Relaxed structures from a DFT study of O on As's site at the Ga core of the 30° Shockley partial in GaAs (F-43m)

They can include metastable forms and reference structures, such as a clean host or a free molecule. Learned potentials proposed many of the starting structures, and made any amorphous part.

The defect in the dipole's cell (As287Ga288O, net moment 1 μB), relaxed in r2SCAN:
576
Lattice="21.4436 -19.6645 0.9696 20.3312 19.6645 -0.8532 0 0 16.0337" pbc="T T T"
As 12.492 9.408 -0.362
Ga 28.722 10.222 -0.288
As 17.195 6.131 -0.184
Ga 26.445 6.947 -0.19
As 19.488 9.394 -0.161
As 26.425 9.393 -0.202
Ga 14.825 10.221 -0.238
Ga 21.803 10.209 -0.152
As 14.848 12.686 -0.215
As 21.921 2.85 -0.071
Ga 17.262 3.678 -0.12
Ga 24.221 3.674 -0.096
As 24.147 6.124 -0.144
Ga 19.513 6.941 -0.148
As 21.806 12.662 -0.119
Ga 17.183 13.487 -0.134
Ga 24.116 13.48 -0.145
As 17.242 15.944 -0.052
As 24.138 15.933 -0.071
Ga 15.216 0.407 0.041
Ga 22.038 0.397 0.046
Ga 19.573 16.777 -0.02
As 12.969 -0.462 0.11
Ga 30.823 3.913 0.084
Ga 26.867 -2.858 0.238
Ga 12.992 -2.923 0.275
As 29.296 -6.928 0.402
As 31.65 -3.573 0.399
Ga 10.736 -6.307 0.465
Ga 31.623 -6.062 0.493
As 10.761 -3.9 0.471
As 8.397 -7.012 0.599
Ga 6.105 -2.903 0.729
Ga 34.002 -2.815 0.864
As 6.138 -0.431 0.887
Ga 3.898 0.438 0.974
As 41.194 -0.422 1.1
Ga 38.91 0.411 1.153
As 4.214 2.883 1.2
As 34.156 -0.374 1.282
Ga 6.583 3.679 1.276
As 6.634 6.141 1.37
Ga 34.5 3.763 1.468
As 34.526 6.193 1.536
Ga 8.98 6.929 1.552
Ga 11.326 10.254 1.615
As 11.429 2.806 1.675
As 32.218 2.956 1.713
As 13.689 6.129 1.719
Ga 29.879 7.026 1.721
As 29.89 9.452 1.703
As 9.586 -0.627 1.771
Ga 13.747 3.669 1.794
As 27.603 6.145 1.812
Ga 16.016 6.946 1.804
As 15.998 9.405 1.781
As 22.962 9.391 1.849
Ga 18.325 10.213 1.84
Ga 25.269 10.209 1.814
As 25.266 12.657 1.841
As 18.44 2.856 1.909
As 25.347 2.85 1.934
Ga 20.749 3.671 1.923
Ga 27.618 3.695 1.921
As 20.68 6.123 1.866
Ga 22.988 6.94 1.863
As 18.338 12.669 1.873
Ga 20.659 13.487 1.896
As 30.023 -0.423 1.977
Ga 11.777 0.388 2.046
Ga 25.519 0.398 2.023
As 20.705 15.942 1.975
Ga 23.022 16.775 1.961
Ga 20.997 -15.959 2.147
As 16.303 -0.42 2.092
As 23.221 -0.423 2.054
Ga 18.592 0.406 2.059
As 18.662 -16.786 2.153
As 21.091 -13.506 2.239
As 21.048 -3.688 2.189
Ga 16.418 -2.874 2.206
Ga 23.359 -2.874 2.193
Ga 16.502 -12.667 2.303
Ga 23.417 -12.688 2.256
As 16.503 -10.22 2.328
As 23.444 -10.231 2.285
Ga 18.813 -9.407 2.285
Ga 25.771 -9.417 2.333
As 18.793 -6.956 2.269
As 25.765 -6.96 2.307
Ga 14.166 -6.165 2.338
Ga 21.104 -6.141 2.254
As 14.129 -3.714 2.29
As 28.049 -3.684 2.289
Ga 30.37 -2.839 2.33
Ga 28.09 -6.141 2.38
Ga 9.567 -3.016 2.407
Ga 32.158 0.598 2.4
As 30.447 -10.256 2.48
Ga 11.888 -9.452 2.456
As 11.875 -7.017 2.48
As 32.792 -6.932 2.534
Ga 7.24 -6.197 2.621
As 7.256 -3.756 2.678
Ga 35.135 -6.154 2.755
As 35.193 -3.697 2.842
Ga 7.496 0.399 2.777
Ga 37.548 -2.895 2.936
As 2.809 -0.425 2.973
Ga 0.531 0.419 3.028
As 37.784 -0.441 3.146
Ga 35.506 0.358 3.238
As 7.799 2.821 3.267
As 35.608 2.85 3.422
Ga 10.177 3.588 3.607
As 10.162 6.075 3.586
Ga 33.378 7.001 3.562
As 12.493 9.407 3.647
Ga 31.063 3.848 3.724
As 31.051 6.262 3.694
Ga 12.491 6.93 3.697
Ga 28.73 10.241 3.734
As 14.94 2.854 3.842
As 17.193 6.129 3.827
Ga 26.45 6.962 3.826
As 19.491 9.394 3.848
As 26.429 9.407 3.81
Ga 14.826 10.218 3.776
As 14.847 12.681 3.804
As 21.909 2.851 3.946
As 28.83 2.857 3.869
Ga 17.261 3.674 3.896
Ga 24.201 3.676 3.937
As 24.152 6.127 3.868
Ga 19.513 6.939 3.865
Ga 21.808 10.212 3.859
As 21.818 12.667 3.888
Ga 17.18 13.485 3.882
Ga 24.133 13.49 3.865
As 24.18 15.945 3.931
Ga 28.902 0.373 4.004
As 17.237 15.941 3.972
Ga 19.567 16.772 3.996
As 22.157 -16.782 4.145
As 12.794 -0.44 4.132
As 19.767 -0.418 4.067
As 26.622 -0.427 4.072
Ga 15.094 0.406 4.062
Ga 22.06 0.4 4.051
Ga 17.572 -15.965 4.207
Ga 24.498 -15.957 4.174
As 17.58 -3.689 4.214
As 24.531 -3.695 4.223
Ga 19.88 -2.87 4.184
As 17.637 -13.507 4.288
As 24.577 -13.501 4.262
Ga 19.949 -12.684 4.256
Ga 26.915 -12.693 4.333
As 19.965 -10.228 4.287
Ga 15.353 -9.407 4.345
Ga 22.283 -9.413 4.287
As 15.33 -6.961 4.336
As 22.267 -6.958 4.269
Ga 17.634 -6.14 4.274
Ga 24.586 -6.149 4.296
Ga 12.95 -2.891 4.279
Ga 26.847 -2.874 4.259
As 13.051 -10.234 4.438
As 26.948 -10.229 4.35
As 29.297 -6.938 4.409
As 31.658 -3.589 4.404
Ga 29.283 -9.413 4.459
Ga 10.692 -6.157 4.472
Ga 31.627 -6.074 4.502
As 10.659 -3.697 4.475
As 8.392 -6.985 4.611
Ga 6.17 -2.9 4.734
Ga 34.04 -2.854 4.849
As 6.379 -0.436 4.83
Ga 4.069 0.411 4.933
Ga 32.254 0.635 4.88
As 41.154 -0.427 5.131
Ga 38.869 0.41 5.197
As 4.236 2.87 5.194
As 34.381 -0.438 5.27
Ga 6.597 3.662 5.27
Ga 34.515 3.76 5.447
As 6.644 6.129 5.366
As 34.539 6.195 5.534
As 32.238 2.966 5.637
Ga 8.986 6.922 5.557
Ga 11.326 10.251 5.625
As 11.4 2.8 5.691
As 13.682 6.121 5.731
Ga 29.894 7.024 5.722
As 29.892 9.453 5.722
Ga 13.727 3.656 5.809
As 27.616 6.143 5.814
Ga 16.009 6.941 5.815
As 15.998 9.4 5.793
Ga 18.325 10.209 5.848
Ga 25.271 10.206 5.83
As 18.445 2.858 5.924
As 25.375 2.854 5.937
Ga 20.756 3.671 5.947
Ga 27.662 3.69 5.859
As 20.684 6.123 5.879
Ga 22.994 6.938 5.876
As 22.963 9.389 5.861
As 18.345 12.664 5.88
As 25.265 12.652 5.858
Ga 20.666 13.488 5.901
As 30.243 -0.357 5.964
Ga 18.591 0.407 6.048
As 20.723 15.942 5.976
Ga 23.042 16.781 5.958
As 16.3 -0.416 6.065
As 23.195 -0.424 6.084
Ga 11.599 0.373 6.125
Ga 25.482 0.4 6.063
As 18.716 -16.79 6.193
Ga 21.033 -15.958 6.173
As 21.042 -3.687 6.205
Ga 16.407 -2.868 6.205
Ga 23.351 -2.875 6.207
As 21.101 -13.502 6.252
Ga 16.509 -12.661 6.306
Ga 23.423 -12.68 6.268
As 16.507 -10.214 6.34
As 23.451 -10.224 6.294
Ga 18.816 -9.401 6.296
Ga 25.778 -9.411 6.343
As 18.79 -6.951 6.283
As 25.776 -6.951 6.315
Ga 14.161 -6.148 6.34
Ga 21.101 -6.139 6.267
As 14.114 -3.699 6.283
As 28.075 -3.664 6.293
Ga 30.399 -2.794 6.324
Ga 11.879 -9.427 6.444
As 11.866 -6.992 6.444
Ga 28.104 -6.127 6.385
As 30.448 -10.264 6.489
As 32.789 -6.936 6.547
Ga 7.238 -6.202 6.65
Ga 9.536 -2.967 6.564
As 7.242 -3.765 6.722
Ga 35.13 -6.154 6.774
As 35.177 -3.694 6.872
As 2.876 -0.418 6.924
Ga 7.408 0.404 6.934
Ga 37.529 -2.885 6.954
As 9.578 -0.602 7.032
Ga 0.589 0.417 6.995
As 37.71 -0.425 7.195
Ga 35.422 0.438 7.319
As 7.761 2.838 7.293
As 35.619 2.897 7.425
Ga 10.152 3.584 7.622
Ga 31.076 3.76 7.646
As 10.156 6.073 7.6
Ga 33.381 7.003 7.557
As 31.075 6.197 7.678
Ga 12.485 6.931 7.706
As 12.492 9.409 7.658
As 14.941 2.846 7.849
As 17.193 6.131 7.836
Ga 26.465 6.939 7.832
As 26.434 9.388 7.823
Ga 14.825 10.218 7.786
Ga 28.735 10.215 7.755
As 14.852 12.682 7.815
Ga 29.005 0.439 7.931
As 28.826 2.885 7.858
Ga 17.251 3.677 7.902
As 24.161 6.122 7.882
Ga 19.512 6.942 7.873
As 19.489 9.396 7.858
Ga 21.804 10.212 7.867
As 21.811 12.666 7.899
Ga 17.187 13.485 7.885
Ga 24.122 13.49 7.874
As 24.157 15.942 7.947
As 26.708 -0.41 8.044
As 21.94 2.853 7.965
Ga 24.252 3.671 7.955
As 17.252 15.94 7.968
Ga 19.585 16.775 7.998
As 12.9 -0.435 8.113
As 19.735 -0.413 8.085
Ga 15.161 0.397 8.067
Ga 22.036 0.401 8.074
As 22.188 -16.786 8.162
Ga 17.593 -15.956 8.218
Ga 24.523 -15.962 8.181
As 17.563 -3.681 8.224
As 24.545 -3.684 8.228
Ga 19.868 -2.865 8.195
As 17.643 -13.5 8.295
As 24.586 -13.504 8.266
Ga 19.955 -12.68 8.265
Ga 26.924 -12.701 8.335
As 19.973 -10.225 8.294
Ga 22.289 -9.408 8.296
As 15.315 -6.952 8.344
As 22.275 -6.953 8.276
Ga 17.622 -6.133 8.285
Ga 24.595 -6.14 8.302
Ga 12.953 -2.89 8.291
Ga 26.863 -2.861 8.257
As 13.035 -10.217 8.44
As 26.951 -10.234 8.357
Ga 15.343 -9.401 8.352
As 29.294 -6.939 8.418
As 31.642 -3.589 8.411
Ga 29.284 -9.415 8.466
Ga 10.728 -6.252 8.489
Ga 31.622 -6.072 8.512
As 10.718 -3.847 8.494
As 8.403 -7.013 8.629
Ga 6.128 -2.873 8.751
Ga 33.999 -2.821 8.866
As 6.211 -0.409 8.918
Ga 3.955 0.423 8.982
As 41.223 -0.426 9.113
Ga 38.938 0.408 9.167
As 4.221 2.877 9.219
As 34.177 -0.379 9.28
Ga 6.585 3.673 9.289
As 6.638 6.138 9.386
Ga 34.524 3.751 9.452
As 34.535 6.192 9.536
As 32.226 3.018 9.621
Ga 8.983 6.926 9.568
Ga 11.326 10.258 9.635
As 11.413 2.795 9.697
As 13.684 6.125 9.737
Ga 29.937 6.944 9.73
As 29.911 9.396 9.735
Ga 13.726 3.663 9.81
As 27.639 6.129 9.831
Ga 16.01 6.943 9.823
As 15.998 9.402 9.803
Ga 25.268 10.207 9.83
As 18.435 2.855 9.928
Ga 20.747 3.669 9.944
Ga 27.767 3.681 9.926
As 20.68 6.122 9.884
Ga 22.989 6.939 9.878
As 22.961 9.39 9.867
Ga 18.323 10.213 9.858
As 18.34 12.67 9.893
As 25.265 12.654 9.86
Ga 20.66 13.489 9.913
As 9.512 -0.61 9.953
As 30.05 -0.406 9.994
Ga 25.546 0.405 10.046
As 25.45 2.859 9.966
As 20.713 15.944 9.995
Ga 23.032 16.779 9.976
As 16.27 -0.416 10.117
As 23.242 -0.415 10.075
Ga 11.695 0.365 10.093
Ga 18.568 0.405 10.081
As 18.724 -16.792 10.205
Ga 21.04 -15.96 10.182
As 21.052 -3.682 10.206
Ga 16.399 -2.868 10.227
Ga 23.365 -2.867 10.212
As 21.104 -13.504 10.26
Ga 16.504 -12.662 10.31
Ga 23.427 -12.686 10.274
As 16.508 -10.215 10.34
As 23.45 -10.228 10.303
Ga 18.818 -9.401 10.299
Ga 25.777 -9.415 10.348
As 25.771 -6.956 10.323
As 18.795 -6.95 10.284
Ga 21.108 -6.135 10.271
As 14.104 -3.697 10.305
As 28.056 -3.676 10.304
Ga 30.377 -2.823 10.337
Ga 32.177 0.684 10.284
Ga 14.154 -6.148 10.359
Ga 28.095 -6.134 10.394
As 30.449 -10.257 10.5
Ga 11.878 -9.432 10.472
As 11.861 -6.994 10.503
Ga 9.548 -2.96 10.477
As 32.791 -6.925 10.556
Ga 7.237 -6.194 10.642
As 7.252 -3.758 10.706
Ga 35.131 -6.138 10.778
As 35.182 -3.673 10.865
Ga 37.547 -2.897 10.949
Ga 7.525 0.396 10.908
As 2.837 -0.421 10.987
Ga 0.553 0.417 11.046
As 37.798 -0.446 11.153
Ga 35.525 0.358 11.236
As 7.778 2.836 11.301
As 35.612 2.839 11.413
Ga 10.155 3.582 11.618
As 10.16 6.072 11.608
Ga 33.391 7.012 11.56
As 31.108 6.174 11.747
Ga 12.487 6.929 11.713
As 12.492 9.407 11.665
Ga 28.739 10.223 11.737
Ga 31.309 3.738 11.773
As 17.187 6.124 11.843
Ga 26.457 6.955 11.821
As 26.433 9.401 11.822
Ga 14.823 10.223 11.793
As 14.845 12.688 11.821
As 14.926 2.846 11.856
As 28.985 2.863 11.937
Ga 17.248 3.668 11.91
Ga 24.23 3.671 11.933
As 24.159 6.124 11.879
Ga 19.508 6.938 11.879
As 19.488 9.393 11.864
Ga 21.803 10.212 11.873
As 21.814 12.667 11.906
Ga 17.178 13.489 11.899
Ga 24.128 13.489 11.879
Ga 28.963 0.387 12.047
As 21.928 2.852 11.955
As 17.232 15.945 11.99
As 24.173 15.945 11.955
Ga 19.562 16.776 12.011
As 19.77 -0.418 12.075
As 26.67 -0.412 12.091
Ga 15.063 0.398 12.103
Ga 22.064 0.401 12.061
As 22.176 -16.784 12.183
Ga 17.575 -15.963 12.226
Ga 24.512 -15.956 12.197
As 17.579 -3.691 12.225
As 24.546 -3.685 12.239
Ga 19.88 -2.87 12.198
As 12.751 -0.439 12.194
As 17.633 -13.51 12.298
As 24.583 -13.499 12.281
Ga 19.948 -12.684 12.272
Ga 26.919 -12.687 12.348
As 19.966 -10.229 12.301
Ga 22.285 -9.41 12.303
As 15.331 -6.964 12.346
As 22.273 -6.955 12.285
Ga 17.634 -6.142 12.29
Ga 24.594 -6.14 12.313
Ga 12.939 -2.886 12.311
Ga 26.866 -2.858 12.279
As 13.055 -10.23 12.442
As 26.952 -10.222 12.367
Ga 15.357 -9.409 12.356
As 29.3 -6.925 12.426
As 31.651 -3.564 12.419
Ga 29.286 -9.404 12.477
Ga 10.685 -6.155 12.511
Ga 31.627 -6.057 12.523
As 10.648 -3.694 12.528
As 8.392 -7 12.625
Ga 32.339 0.944 12.747
Ga 6.161 -2.904 12.751
Ga 34.008 -2.791 12.858
As 6.343 -0.439 12.899
Ga 4.046 0.416 12.982
As 41.148 -0.423 13.142
O 32.5 2.927 13.094
Ga 38.86 0.412 13.211
As 4.235 2.875 13.223
As 34.345 -0.351 13.274
Ga 34.288 3.626 13.344
Ga 6.589 3.683 13.288
As 6.641 6.144 13.389
As 34.466 6.094 13.528
Ga 8.985 6.929 13.572
Ga 11.327 10.258 13.641
As 11.38 2.78 13.72
As 13.674 6.109 13.748
Ga 29.884 7.001 13.702
As 29.897 9.433 13.73
Ga 13.718 3.642 13.824
Ga 27.68 3.705 13.839
As 27.606 6.148 13.826
Ga 16.004 6.933 13.83
As 15.994 9.395 13.806
Ga 25.266 10.202 13.836
As 18.443 2.855 13.931
As 25.392 2.854 13.94
Ga 20.752 3.67 13.945
As 20.681 6.122 13.889
Ga 22.99 6.938 13.88
As 22.959 9.388 13.872
Ga 18.321 10.206 13.864
As 25.259 12.648 13.871
As 18.34 12.663 13.897
Ga 20.66 13.486 13.917
As 30.37 -0.202 14
As 20.71 15.942 13.994
Ga 23.027 16.779 13.974
As 16.317 -0.426 14.073
As 23.202 -0.425 14.091
Ga 18.603 0.405 14.058
Ga 25.491 0.398 14.065
As 18.695 -16.789 14.219
Ga 21.021 -15.955 14.196
As 21.043 -3.695 14.217
Ga 16.417 -2.877 14.222
Ga 23.354 -2.878 14.22
As 21.099 -13.499 14.269
Ga 16.461 -12.727 14.316
Ga 23.424 -12.674 14.283
As 16.481 -10.263 14.35
As 23.456 -10.215 14.311
Ga 18.796 -9.429 14.31
As 18.783 -6.972 14.296
As 25.794 -6.929 14.331
Ga 21.096 -6.15 14.281
As 14.127 -3.716 14.292
As 28.121 -3.607 14.311
Ga 30.456 -2.688 14.346
Ga 11.621 0.37 14.254
Ga 25.786 -9.395 14.359
Ga 14.168 -6.165 14.355
Ga 28.127 -6.087 14.402
As 30.45 -10.256 14.506
Ga 11.885 -9.452 14.453
As 11.876 -7.019 14.457
As 32.789 -6.926 14.562
Ga 9.53 -3.015 14.635
Ga 7.233 -6.214 14.653
As 7.228 -3.777 14.739
Ga 35.124 -6.127 14.782
As 35.16 -3.657 14.875
Ga 37.517 -2.874 14.968
As 2.838 -0.418 14.952
Ga 0.558 0.419 15.017
Ga 7.337 0.425 14.989
As 37.689 -0.414 15.21
As 9.513 -0.621 15.261
Ga 35.394 0.438 15.347
As 7.753 2.849 15.312
As 35.45 2.897 15.394
Ga 10.148 3.596 15.642
As 10.152 6.08 15.618
Ga 33.404 6.977 15.57
As 31.064 6.246 15.699
Ga 12.486 6.93 15.722
Ga 29.006 0.418 15.946
As 14.95 2.848 15.862
As 28.714 2.865 15.899
As 19.742 -0.42 16.093
As 26.7 -0.407 16.058
As 22.175 -16.784 16.182
Ga 17.482 -15.963 16.199
Ga 24.511 -15.955 16.198
As 17.572 -3.694 16.237
As 24.547 -3.684 16.243
Ga 19.873 -2.872 16.207
As 17.615 -13.512 16.31
As 24.582 -13.498 16.284
Ga 19.937 -12.689 16.277
As 19.962 -10.233 16.309
Ga 22.282 -9.413 16.31
As 22.273 -6.957 16.292
Ga 17.626 -6.147 16.298
Ga 24.595 -6.14 16.317
Ga 26.919 -12.692 16.354
As 26.95 -10.226 16.376
Ga 15.343 -9.422 16.364
As 15.321 -6.973 16.357
As 13.035 -10.244 16.451
Ga 29.283 -9.407 16.482
